Orthorhombic Cs2SnBrCl3I2 from first principles

Cs2SnBrCl3I2 was modelled from Cs2SnBr4I2 (Immm; itself a constructed crystal) by replacing 75% of the Br by Cl in an ordered pattern.

The geometry is from r2SCAN (our DFT code, 500 eV cutoff) under symmetry constraints. Single-point runs followed with the hybrid HSE06 (VASP). Values from PBEsol (our DFT code) follow a separate relaxation.

Computing times, on virtual CPUs of a shared AMD EPYC server
Method | k-points | One run
r2SCAN (our DFT code) | 4×4×4 | 1.7 min on 1 CPU
PBEsol (our DFT code) | 4×4×4 | 54 s on 1 CPU
r2SCAN+D3(BJ)-ATM+SOC (our DFT code) | 4×4×4 | 1.8 min on 2 CPUs
TASK (VASP) | 4×4×4 | not given
HSE06 (VASP) | 2×2×2 | not given
One run is the wall time to compute the 9-atom cell from scratch, at fixed geometry with those k-points, plus any analysis of its bands, orbitals and charges, which differs between methods.

Spin-orbit coupling is left out of the properties listed below, though the crystal holds I. The formation energy's elemental references include the Br2 molecule and the I2 molecule.

Band gap (eV): r2SCAN gives 1.48, HSE06 gives 2.12, PBEsol gives 0.94
Formation energy (eV/atom): r2SCAN gives −1.559, PBEsol gives −1.404
Volume per atom (Å³): r2SCAN gives 37.81, PBEsol gives 35.92
Harmonic-mean electron mass (m_e): r2SCAN gives 0.428, PBEsol gives 0.354
Mean electronic permittivity: r2SCAN gives 3.24

In r2SCAN the gap is direct; the valence edge is mainly I p and Br p; the conduction edge is mainly Sn s and Cl p. Local-orbital LDA in the program CP2K disagrees on the volume per atom, giving 33.18 Å³.

At 0 K, r2SCAN finds a vibration that is very soft or unstable.

The crystal is orthorhombic (Fmm2). Its primitive cell in fractional coordinates:
a, b, c = 7.776, 7.776, 7.727 Å; α, β, γ = 117.6°, 117.6°, 94.55°
Br 0.2289 0.2711 0.5
Cl 0.7809 0.7191 0.5
Cl 0.7771 0.2836 0.0607
Cl 0.2164 0.7229 0.9393
Sn 0.9975 0.5025 0.5
I 0.2683 0.7692 0.5
I 0.7308 0.2317 0.5
Cs 0.2501 0.2499 0
Cs 0.7501 0.7499 0